Relaxed structures from a DFT study of interstitial F in SiO2 (P3221)

They can include metastable forms, forms that only their symmetry keeps from distorting, and reference structures, such as a clean host or a free molecule. Many lattices were held, and may come from another functional. Learned potentials proposed many of the starting structures, and made any amorphous part.

A supercell with the defect (1 F, 48 O and 24 Si atoms, net moment 1 μB), relaxed in r2SCAN:
73
Lattice="0 -8.5203 -5.416 0 8.5203 -5.416 9.8384 0 -5.416" pbc="T T T"
O 8.148 0.593 -13.714
O 8.687 3.129 -13.312
O 6.291 -1.184 -13.232
Si 9.745 -4.16 -12.66
Si 7.19 -0.02 -12.565
Si 9.629 4.253 -12.635
O 8.892 -2.937 -12.076
O 6.204 1.128 -11.998
O 8.708 5.383 -11.946
O 5.606 3.656 -11.519
O 3.33 -0.582 -11.448
O 8.097 -0.571 -11.337
Si 6.131 2.284 -10.872
Si 3.846 -1.976 -10.826
Si 8.73 -1.964 -10.801
Si 8.691 6.473 -10.747
O 7.611 2.592 -10.308
O 7.651 -6.128 -10.2
O 5.32 -1.748 -10.231
O 2.697 2.478 -10.212
O 7.709 -2.671 -9.761
O 5.163 1.809 -9.67
O 2.86 -2.444 -9.64
O 0.268 1.696 -9.642
O 7.7 5.954 -9.584
Si 6.287 -2.333 -9.075
Si 8.546 2.239 -9.055
Si 8.65 -6.568 -9.001
Si 1.395 -2.27 -9.004
Si 3.698 2.018 -9.03
Si 6.225 6.24 -9.007
O 5.68 -3.705 -8.479
O 5.666 4.851 -8.414
O 1.006 -3.673 -8.317
O 3.202 0.654 -8.332
O 7.745 1.148 -8.156
F 8.794 -0.895 -8.138
O 8.686 3.456 -8.036
O 3.782 -5.389 -7.925
O 6.359 -1.24 -7.888
O 1.382 -1.142 -7.852
O 3.734 3.156 -7.884
Si 4.722 -4.24 -7.294
Si 7.519 -0.249 -7.324
Si 2.282 0.002 -7.174
Si 4.748 4.231 -7.249
O 3.837 -3.052 -6.661
O 1.338 -7.458 -6.566
O 6.269 0.919 -6.552
O 1.269 1.078 -6.52
O 3.881 5.379 -6.529
O 5.736 3.502 -6.188
O 0.648 -4.966 -6.061
O 3.228 -0.599 -6.005
O 0.692 3.595 -6.046
O 8.098 -0.628 -5.84
Si 1.236 -6.322 -5.418
Si 3.774 -2.007 -5.424
Si 1.183 2.215 -5.38
Si 6.21 2.165 -5.442
O 5.233 -1.771 -4.767
O 0.362 -1.748 -4.759
O 2.653 2.451 -4.763
O 0.341 6.662 -4.741
O 2.777 -2.591 -4.289
O 5.147 1.712 -4.324
O 0.149 1.764 -4.201
Si 1.339 -2.309 -3.598
Si 3.702 1.983 -3.636
O 0.751 -3.671 -2.96
O 3.236 0.608 -2.956
O 1.529 -1.262 -2.391
Si 2.347 -0.036 -1.775

A supercell with the defect (1 F, 48 O and 24 Si atoms, net moment 1 μB), relaxed in HSE06:
73
Lattice="0 -8.5203 -5.416 0 8.5203 -5.416 9.8384 0 -5.416" pbc="T T T"
O 8.133 0.609 -13.707
O 8.685 3.144 -13.334
O 6.317 -1.199 -13.22
Si 9.759 -4.164 -12.687
Si 7.203 -0.031 -12.555
Si 9.636 4.241 -12.636
O 8.905 -2.945 -12.1
O 6.198 1.087 -11.979
O 8.725 5.387 -11.964
O 3.337 -0.587 -11.454
O 5.625 3.621 -11.534
O 8.129 -0.588 -11.347
Si 6.113 2.248 -10.865
Si 3.848 -1.977 -10.832
Si 8.75 -1.987 -10.821
Si 8.702 6.471 -10.765
O 7.578 2.513 -10.268
O 7.613 -6.124 -10.194
O 5.318 -1.759 -10.231
O 2.652 2.479 -10.192
O 7.712 -2.693 -9.798
O 2.859 -2.434 -9.651
O 0.228 1.686 -9.661
O 5.117 1.794 -9.686
O 7.679 5.983 -9.627
Si 6.305 -2.34 -9.098
Si 8.624 -6.561 -9.009
Si 1.404 -2.265 -9.001
Si 3.671 2.028 -9.025
Si 8.53 2.209 -9.018
Si 6.223 6.255 -9.01
O 5.702 -3.691 -8.46
O 5.662 4.866 -8.429
O 1.055 -3.66 -8.291
F 8.872 -0.886 -8.262
O 3.187 0.677 -8.304
O 8.711 3.509 -8.12
O 7.773 1.206 -8.001
O 3.759 -5.341 -7.911
O 6.433 -1.219 -7.942
O 1.384 -1.125 -7.868
O 3.739 3.174 -7.895
Si 7.643 -0.292 -7.411
Si 4.742 -4.234 -7.283
Si 4.748 4.249 -7.263
Si 2.272 0.006 -7.162
O 3.888 -3.036 -6.641
O 1.332 -7.489 -6.549
O 6.134 0.924 -6.497
O 1.26 1.064 -6.494
O 3.879 5.389 -6.541
O 5.732 3.537 -6.192
O 0.622 -5.004 -6.093
O 3.212 -0.608 -6
O 0.653 3.564 -6.033
O 8.161 -0.632 -5.915
Si 1.209 -6.34 -5.422
Si 3.78 -1.997 -5.412
Si 1.148 2.195 -5.353
Si 6.163 2.209 -5.416
O 0.385 -1.811 -4.779
O 5.221 -1.723 -4.741
O 2.604 2.465 -4.726
O 0.336 6.641 -4.73
O 2.792 -2.613 -4.292
O 5.108 1.776 -4.296
O 0.12 1.719 -4.188
Si 1.358 -2.331 -3.601
Si 3.668 2.024 -3.609
O 0.783 -3.682 -2.934
O 3.237 0.643 -2.928
O 1.556 -1.263 -2.418
Si 2.353 -0.04 -1.774

A supercell with the defect (1 F, 48 O and 24 Si atoms, net moment 1 μB), relaxed in PBEsol:
73
Lattice="0 -8.5203 -5.416 0 8.5203 -5.416 9.8384 0 -5.416" pbc="T T T"
O 8.148 0.564 -13.747
O 8.684 3.096 -13.262
O 6.251 -1.179 -13.219
Si 9.724 -4.195 -12.646
Si 7.179 -0.012 -12.577
Si 9.624 4.257 -12.629
O 8.855 -2.967 -12.068
O 6.219 1.168 -12.01
O 8.686 5.385 -11.941
O 5.586 3.701 -11.509
O 3.319 -0.566 -11.422
O 8.095 -0.563 -11.347
Si 6.155 2.331 -10.877
Si 3.843 -1.973 -10.814
Si 8.72 -1.962 -10.801
Si 8.682 6.479 -10.737
O 7.649 2.703 -10.351
O 7.679 -6.086 -10.193
O 5.324 -1.718 -10.223
O 2.735 2.47 -10.231
O 7.72 -2.652 -9.722
O 5.211 1.829 -9.655
O 2.86 -2.475 -9.626
O 0.297 1.694 -9.621
O 7.711 5.95 -9.549
Si 6.277 -2.325 -9.053
Si 8.557 2.216 -9.106
Si 8.662 -6.572 -8.994
Si 1.381 -2.284 -9.005
Si 3.726 2.005 -9.032
Si 6.214 6.232 -8.995
O 5.658 -3.723 -8.507
O 0.94 -3.703 -8.359
O 3.235 0.613 -8.362
O 7.684 1.033 -8.404
O 5.672 4.826 -8.408
F 8.812 -0.854 -8.015
O 3.749 -5.402 -7.908
O 3.718 3.135 -7.864
O 8.677 3.324 -7.946
O 6.337 -1.267 -7.83
O 1.376 -1.168 -7.83
Si 4.694 -4.232 -7.306
Si 7.447 -0.192 -7.287
Si 2.293 0 -7.188
Si 4.742 4.218 -7.232
O 3.798 -3.028 -6.695
O 1.318 -7.447 -6.582
O 1.276 1.11 -6.579
O 6.334 0.935 -6.544
O 3.872 5.388 -6.535
O 5.723 3.502 -6.152
O 0.688 -4.932 -6.033
O 3.225 -0.573 -5.983
O 0.738 3.643 -6.045
O 8.074 -0.603 -5.797
Si 1.255 -6.317 -5.412
Si 3.765 -2.003 -5.43
Si 6.234 2.145 -5.438
Si 1.219 2.235 -5.413
O 5.235 -1.786 -4.777
O 0.356 -1.706 -4.762
O 2.7 2.449 -4.798
O 0.349 6.69 -4.758
O 2.77 -2.607 -4.293
O 5.19 1.699 -4.279
O 0.18 1.767 -4.236
Si 1.327 -2.309 -3.604
Si 3.721 1.97 -3.636
O 0.716 -3.682 -2.995
O 3.232 0.584 -2.971
O 1.52 -1.286 -2.368
Si 2.338 -0.037 -1.771

A supercell with the defect (1 F, 48 O and 24 Si atoms, net moment 1 μB), relaxed in RPBE:
73
Lattice="0 -8.5203 -5.416 0 8.5203 -5.416 9.8384 0 -5.416" pbc="T T T"
O 8.162 0.547 -13.754
O 8.672 3.091 -13.258
O 6.245 -1.183 -13.208
Si 9.719 -4.193 -12.645
Si 7.184 -0.01 -12.575
Si 9.62 4.254 -12.627
O 8.84 -2.957 -12.083
O 6.218 1.181 -12.025
O 8.675 5.392 -11.951
O 5.594 3.722 -11.495
O 3.316 -0.543 -11.408
O 8.099 -0.548 -11.329
Si 6.164 2.339 -10.878
Si 3.836 -1.967 -10.818
Si 8.724 -1.962 -10.801
Si 8.679 6.489 -10.74
O 7.666 2.714 -10.356
O 7.699 -6.086 -10.214
O 5.329 -1.722 -10.237
O 2.753 2.478 -10.244
O 7.727 -2.67 -9.72
O 5.224 1.82 -9.652
O 2.862 -2.481 -9.621
O 0.317 1.689 -9.616
O 7.726 5.939 -9.538
Si 6.275 -2.34 -9.059
Si 8.56 2.212 -9.1
Si 8.671 -6.578 -8.999
Si 1.373 -2.282 -9.011
Si 3.732 1.997 -9.034
Si 6.22 6.229 -8.993
O 5.656 -3.748 -8.52
O 0.923 -3.715 -8.384
O 3.238 0.593 -8.376
O 7.649 1.033 -8.416
O 5.667 4.815 -8.417
F 8.812 -0.83 -8.018
O 3.736 -5.418 -7.881
O 8.667 3.301 -7.914
O 6.319 -1.28 -7.828
O 1.359 -1.175 -7.82
O 3.712 3.119 -7.849
Si 4.691 -4.235 -7.302
Si 7.425 -0.192 -7.284
Si 2.288 -0.002 -7.189
Si 4.731 4.222 -7.23
O 3.79 -3.02 -6.707
O 1.305 -7.432 -6.604
O 6.289 0.951 -6.558
O 1.269 1.118 -6.585
O 3.843 5.4 -6.555
O 5.721 3.536 -6.129
O 0.702 -4.905 -6.02
O 3.226 -0.561 -5.974
O 0.734 3.655 -6.026
O 8.05 -0.591 -5.787
Si 1.264 -6.307 -5.418
Si 3.774 -1.999 -5.431
Si 1.223 2.238 -5.406
Si 6.234 2.163 -5.435
O 5.253 -1.774 -4.788
O 0.373 -1.714 -4.77
O 2.714 2.463 -4.801
O 0.356 6.716 -4.775
O 2.792 -2.624 -4.284
O 5.207 1.7 -4.258
O 0.19 1.751 -4.218
Si 1.34 -2.325 -3.603
Si 3.724 1.965 -3.63
O 0.728 -3.706 -3
O 3.233 0.563 -2.988
O 1.521 -1.304 -2.355
Si 2.332 -0.037 -1.773
